Relaxed crystal structures

NaZnBi (P4/nmm), relaxed in r2SCAN:
{"group": "P4/nmm", "origin": 2, "cell": {"a": 4.534, "c": 7.554}, "sites": [["Na", "2c", 0.25, 0.25, 0.6668], ["Zn", "2a", 0.75, 0.25, 0], ["Bi", "2c", 0.25, 0.25, 0.2287]]}
